Relaxed structures from a DFT study of SiCl2OCH(CH3)2 adsorbed on Si-terminated C54-TiSi2(111)

They can include metastable forms and reference structures, such as a clean host or a free molecule. Learned potentials proposed many of the starting structures, and made any amorphous part.

A slab (C3Cl2H7OSi49Ti24), relaxed in rev-vdW-DF2 with the first 30 atoms held:
86
Lattice="11.8869 0 0 -3.2621 11.4608 0 0 0 25" pbc="T T F"
Si 0.07 2.651 6
Si 6.014 2.651 6
Si 2.945 6.471 6
Si 8.889 6.471 6
Si -0.123 10.292 6
Si 5.82 10.292 6
Si 3.042 1.896 6.934
Si 8.986 1.896 6.934
Si -0.026 5.716 6.934
Si 5.917 5.716 6.934
Si 2.849 9.536 6.934
Si 8.792 9.536 6.934
Ti 5.072 0.384 7.256
Ti 11.016 0.384 7.256
Ti 2.004 4.204 7.256
Ti 7.947 4.204 7.256
Ti -1.065 8.024 7.256
Ti 4.879 8.024 7.256
Ti -0.968 3.448 8.19
Ti 4.975 3.448 8.19
Ti 1.907 7.269 8.19
Ti 7.85 7.269 8.19
Ti -1.162 11.089 8.19
Ti 4.782 11.089 8.19
Si 1.062 1.936 8.512
Si 7.005 1.936 8.512
Si 3.937 5.757 8.512
Si 9.88 5.757 8.512
Si 0.868 9.577 8.512
Si 6.812 9.577 8.512
Si 6.858 5.045 9.436
Si 3.99 1.202 9.46
Si 9.943 1.211 9.46
Si 0.933 5.034 9.458
Si -2.146 8.85 9.455
Si 3.803 8.851 9.46
Si 2.927 3.455 9.736
Si 8.864 3.453 9.729
Si -0.152 7.272 9.734
Si 5.798 7.282 9.727
Si 2.723 11.09 9.734
Si 8.674 11.096 9.737
Si -0.036 2.709 10.532
Si 5.897 2.713 10.529
Si 2.827 6.522 10.543
Si -0.252 10.335 10.546
Si 5.706 10.336 10.544
Si 8.749 6.53 10.554
Ti 1.992 1.183 11.144
Ti 7.931 1.169 11.115
Ti -1.076 5.008 11.126
Ti 4.871 5.013 11.135
Ti 1.801 8.822 11.127
Ti 7.74 8.827 11.109
Ti 4.928 0.435 11.911
Ti 10.882 0.449 11.903
Ti 1.864 4.273 11.894
Ti 7.816 4.259 11.926
Ti -1.238 8.056 11.907
Ti 4.761 8.074 11.902
Si 9.739 2.734 12.248
Si 6.785 6.586 12.242
Si 3.821 2.758 12.262
Si 0.748 6.572 12.263
Si -2.324 10.378 12.264
Si 3.627 10.375 12.25
Si 0.184 2.62 12.894
Si 6.149 2.577 12.87
Si 3.09 6.425 12.904
Si 0.009 10.22 12.906
Si 5.956 10.265 12.908
Si 9.143 6.298 13.021
Si 8.057 4.206 14.454
O 9.176 5.562 14.748
H -0.306 6.737 15.255
H 9.457 8.213 15.377
Cl 8.932 2.703 15.642
Cl 6.456 4.836 15.692
H -0.371 5.069 15.898
C -0.727 6.098 16.048
C 9.647 6.156 16.036
H 7.972 7.53 16.109
C 9.069 7.551 16.167
H 9.224 5.488 16.803
H -0.351 6.461 17.016
H 9.359 7.976 17.139

A slab (C3Cl2H7OSi49Ti24), relaxed in rev-vdW-DF2 with the first 30 atoms held:
86
Lattice="11.8869 0 0 -3.2621 11.4608 0 0 0 25" pbc="T T F"
Si 0.07 2.651 6
Si 6.014 2.651 6
Si 2.945 6.471 6
Si 8.889 6.471 6
Si -0.123 10.292 6
Si 5.82 10.292 6
Si 3.042 1.896 6.934
Si 8.986 1.896 6.934
Si -0.026 5.716 6.934
Si 5.917 5.716 6.934
Si 2.849 9.536 6.934
Si 8.792 9.536 6.934
Ti 5.072 0.384 7.256
Ti 11.016 0.384 7.256
Ti 2.004 4.204 7.256
Ti 7.947 4.204 7.256
Ti -1.065 8.024 7.256
Ti 4.879 8.024 7.256
Ti -0.968 3.448 8.19
Ti 4.975 3.448 8.19
Ti 1.907 7.269 8.19
Ti 7.85 7.269 8.19
Ti -1.162 11.089 8.19
Ti 4.782 11.089 8.19
Si 1.062 1.936 8.512
Si 7.005 1.936 8.512
Si 3.937 5.757 8.512
Si 9.88 5.757 8.512
Si 0.868 9.577 8.512
Si 6.812 9.577 8.512
Si -2.154 8.865 9.436
Si 3.992 1.208 9.455
Si 9.94 1.21 9.46
Si 0.931 5.031 9.46
Si 6.865 5.022 9.46
Si 3.808 8.854 9.458
Si 8.86 3.449 9.734
Si 2.924 3.455 9.736
Si -0.147 7.273 9.728
Si 5.802 7.275 9.736
Si 2.723 11.092 9.735
Si 8.673 11.102 9.727
Si -0.044 2.696 10.544
Si 5.885 2.694 10.546
Si 2.839 6.529 10.531
Si 8.772 6.533 10.529
Si 5.702 10.341 10.543
Si -0.262 10.35 10.557
Ti 1.989 1.187 11.108
Ti 7.938 1.181 11.127
Ti -1.081 4.989 11.114
Ti 4.868 5.003 11.144
Ti 1.8 8.826 11.124
Ti 7.747 8.833 11.136
Ti 4.899 0.413 11.908
Ti 10.899 0.432 11.903
Ti 1.871 4.269 11.903
Ti 7.803 4.254 11.911
Ti -1.196 8.078 11.925
Ti 4.739 8.092 11.894
Si 9.764 2.733 12.25
Si 0.727 6.553 12.246
Si -2.223 10.407 12.245
Si 3.813 2.736 12.264
Si 6.696 6.577 12.262
Si 3.623 10.392 12.262
Si 0.207 2.624 12.907
Si 6.146 2.578 12.906
Si 3.059 6.441 12.893
Si 9.024 6.395 12.87
Si 5.965 10.245 12.904
Si 0.138 10.108 13.026
Si -0.946 8.008 14.45
O 0.187 9.35 14.746
H 2.636 10.43 15.256
H 3.828 0.521 15.405
Cl -0.082 6.49 15.629
Cl 9.351 8.648 15.697
H 2.511 8.757 15.875
C 2.195 9.797 16.042
C 0.685 9.911 16.039
H -0.938 11.343 16.137
C 0.159 11.324 16.19
H 0.242 9.25 16.799
H 2.588 10.131 17.013
H 3.731 0.266 17.165

A slab (C3Cl2H7OSi49Ti24), relaxed in rev-vdW-DF2 with the first 30 atoms held:
86
Lattice="11.8869 0 0 -3.2621 11.4608 0 0 0 25" pbc="T T F"
Si 0.07 2.651 6
Si 6.014 2.651 6
Si 2.945 6.471 6
Si 8.889 6.471 6
Si -0.123 10.292 6
Si 5.82 10.292 6
Si 3.042 1.896 6.934
Si 8.986 1.896 6.934
Si -0.026 5.716 6.934
Si 5.917 5.716 6.934
Si 2.849 9.536 6.934
Si 8.792 9.536 6.934
Ti 5.072 0.384 7.256
Ti 11.016 0.384 7.256
Ti 2.004 4.204 7.256
Ti 7.947 4.204 7.256
Ti -1.065 8.024 7.256
Ti 4.879 8.024 7.256
Ti -0.968 3.448 8.19
Ti 4.975 3.448 8.19
Ti 1.907 7.269 8.19
Ti 7.85 7.269 8.19
Ti -1.162 11.089 8.19
Ti 4.782 11.089 8.19
Si 1.062 1.936 8.512
Si 7.005 1.936 8.512
Si 3.937 5.757 8.512
Si 9.88 5.757 8.512
Si 0.868 9.577 8.512
Si 6.812 9.577 8.512
Si 6.858 5.045 9.436
Si 3.99 1.202 9.46
Si 9.943 1.211 9.46
Si 0.933 5.034 9.458
Si -2.145 8.849 9.455
Si 3.803 8.85 9.46
Si 2.927 3.454 9.736
Si 8.864 3.453 9.728
Si -0.152 7.272 9.735
Si 5.798 7.282 9.727
Si 2.723 11.09 9.734
Si 8.674 11.096 9.736
Si -0.036 2.708 10.531
Si 5.897 2.713 10.529
Si 2.827 6.521 10.543
Si -0.253 10.334 10.546
Si 5.706 10.336 10.544
Si 8.75 6.53 10.558
Ti 1.992 1.183 11.144
Ti 7.931 1.169 11.114
Ti -1.075 5.006 11.123
Ti 4.872 5.013 11.136
Ti 1.801 8.821 11.127
Ti 7.739 8.828 11.107
Ti 4.928 0.434 11.911
Ti 10.882 0.449 11.903
Ti 1.864 4.272 11.894
Ti 7.815 4.258 11.924
Ti -1.239 8.054 11.909
Ti 4.762 8.073 11.903
Si 9.738 2.732 12.246
Si 6.79 6.587 12.244
Si 3.627 10.374 12.25
Si 3.821 2.757 12.262
Si 0.748 6.572 12.262
Si -2.324 10.376 12.264
Si 0.183 2.621 12.893
Si 6.149 2.575 12.87
Si 3.09 6.424 12.904
Si 0.008 10.218 12.906
Si 5.957 10.265 12.907
Si 9.152 6.285 13.027
Si 8.061 4.186 14.449
O 9.204 5.519 14.744
H -0.193 6.509 15.242
H -2.205 8.132 15.413
Cl 8.909 2.659 15.627
Cl 6.478 4.843 15.696
H -0.373 4.838 15.853
C -0.651 5.887 16.028
C 9.731 6.055 16.036
H 8.16 7.544 16.152
C 9.257 7.485 16.197
H 9.27 5.407 16.796
H -0.239 6.201 16.998
H 9.587 7.871 17.172

A slab (C3Cl2H7OSi49Ti24), relaxed in rev-vdW-DF2 with the first 30 atoms held:
86
Lattice="11.8869 0 0 -3.2621 11.4608 0 0 0 25" pbc="T T F"
Si 0.07 2.651 6
Si 6.014 2.651 6
Si 2.945 6.471 6
Si 8.889 6.471 6
Si -0.123 10.292 6
Si 5.82 10.292 6
Si 3.042 1.896 6.934
Si 8.986 1.896 6.934
Si -0.026 5.716 6.934
Si 5.917 5.716 6.934
Si 2.849 9.536 6.934
Si 8.792 9.536 6.934
Ti 5.072 0.384 7.256
Ti 11.016 0.384 7.256
Ti 2.004 4.204 7.256
Ti 7.947 4.204 7.256
Ti -1.065 8.024 7.256
Ti 4.879 8.024 7.256
Ti -0.968 3.448 8.19
Ti 4.975 3.448 8.19
Ti 1.907 7.269 8.19
Ti 7.85 7.269 8.19
Ti -1.162 11.089 8.19
Ti 4.782 11.089 8.19
Si 1.062 1.936 8.512
Si 7.005 1.936 8.512
Si 3.937 5.757 8.512
Si 9.88 5.757 8.512
Si 0.868 9.577 8.512
Si 6.812 9.577 8.512
Si 3.978 1.217 9.441
Si -2.148 8.841 9.45
Si 9.945 1.21 9.46
Si 0.927 5.032 9.457
Si 6.874 5.025 9.462
Si 3.808 8.853 9.462
Si 8.867 3.449 9.737
Si 2.921 3.46 9.733
Si -0.152 7.272 9.723
Si 5.8 7.271 9.74
Si 2.722 11.092 9.739
Si 8.677 11.094 9.727
Si -0.05 2.705 10.544
Si 5.893 2.684 10.541
Si 2.831 6.517 10.546
Si 8.76 6.514 10.55
Si 5.717 10.341 10.531
Si -0.259 10.362 10.553
Ti 1.984 1.192 11.109
Ti 7.948 1.177 11.128
Ti -1.079 5.001 11.125
Ti 4.87 4.996 11.131
Ti 1.789 8.823 11.116
Ti 7.754 8.83 11.143
Ti 10.903 0.435 11.903
Ti 1.858 4.272 11.9
Ti 7.813 4.262 11.903
Ti -1.202 8.079 11.887
Ti 4.745 8.087 11.904
Ti 4.913 0.414 11.95
Si 3.802 2.752 12.234
Si 0.751 6.566 12.237
Si 9.766 2.737 12.268
Si 6.699 6.567 12.266
Si -2.209 10.405 12.254
Si 3.611 10.38 12.254
Si 0.222 2.596 12.905
Si 6.148 2.602 12.894
Si 3.084 6.438 12.909
Si 9.037 6.43 12.914
Si 5.945 10.259 12.892
Si 0.113 10.076 12.994
Si 4.952 0.122 14.488
O 0.682 10.132 14.765
H 0.408 7.456 15.222
H -1.714 8.921 15.368
Cl 3.892 1.499 15.697
Cl 3.334 11.124 15.73
H 1.946 8.083 15.89
C 0.856 8.057 16.028
C 0.279 9.457 16.036
H -1.59 10.553 16.094
C -1.23 9.517 16.157
H 0.755 10.071 16.816
H 0.637 7.564 16.987
H -1.532 9.102 17.13

A slab (C3Cl2H7OSi49Ti24), relaxed in rev-vdW-DF2 with the first 30 atoms held:
86
Lattice="11.8869 0 0 -3.2621 11.4608 0 0 0 25" pbc="T T F"
Si 0.07 2.651 6
Si 6.014 2.651 6
Si 2.945 6.471 6
Si 8.889 6.471 6
Si -0.123 10.292 6
Si 5.82 10.292 6
Si 3.042 1.896 6.934
Si 8.986 1.896 6.934
Si -0.026 5.716 6.934
Si 5.917 5.716 6.934
Si 2.849 9.536 6.934
Si 8.792 9.536 6.934
Ti 5.072 0.384 7.256
Ti 11.016 0.384 7.256
Ti 2.004 4.204 7.256
Ti 7.947 4.204 7.256
Ti -1.065 8.024 7.256
Ti 4.879 8.024 7.256
Ti -0.968 3.448 8.19
Ti 4.975 3.448 8.19
Ti 1.907 7.269 8.19
Ti 7.85 7.269 8.19
Ti -1.162 11.089 8.19
Ti 4.782 11.089 8.19
Si 1.062 1.936 8.512
Si 7.005 1.936 8.512
Si 3.937 5.757 8.512
Si 9.88 5.757 8.512
Si 0.868 9.577 8.512
Si 6.812 9.577 8.512
Si -2.155 8.868 9.449
Si 4 1.208 9.458
Si 9.935 1.215 9.454
Si 0.926 5.034 9.47
Si 6.865 5.031 9.456
Si 3.798 8.854 9.464
Si 2.92 3.451 9.731
Si 8.857 3.453 9.726
Si 5.801 7.283 9.735
Si 2.73 11.096 9.736
Si 8.664 11.104 9.734
Si -0.184 7.29 9.754
Si -0.051 2.703 10.539
Si 5.892 2.702 10.541
Si 2.851 6.527 10.485
Si 8.773 6.539 10.516
Si -0.252 10.334 10.518
Si 5.706 10.345 10.542
Ti 1.99 1.184 11.124
Ti 7.935 1.187 11.124
Ti -1.082 5.006 11.12
Ti 4.857 5.004 11.135
Ti 7.747 8.828 11.132
Ti 1.795 8.805 11.175
Ti 4.946 0.465 11.889
Ti 10.855 0.464 11.896
Ti 1.866 4.273 11.893
Ti 7.785 4.263 11.887
Ti 4.747 8.117 11.884
Ti -1.25 8.111 11.963
Si 3.801 2.745 12.25
Si 9.747 2.764 12.257
Si 6.66 6.574 12.267
Si -2.344 10.423 12.265
Si 3.604 10.393 12.273
Si 0.656 6.509 12.505
Si 3.051 6.47 12.819
Si 0.191 2.64 12.899
Si 6.134 2.616 12.908
Si 8.983 6.374 12.855
Si -0.014 10.321 12.857
Si 5.945 10.27 12.905
Si 0.109 6.952 14.766
O -1.024 8.152 14.844
H 8.299 8.899 15.079
H -1.774 10.699 15.454
Cl -0.667 5.277 15.747
H 8.506 7.288 15.828
Cl 1.732 7.56 15.937
C 8.713 8.361 15.947
C -1.683 8.622 16.069
C -1.348 10.09 16.266
H -0.26 10.245 16.293
H -1.271 8.033 16.908
H 8.196 8.714 16.852
H -1.772 10.445 17.217
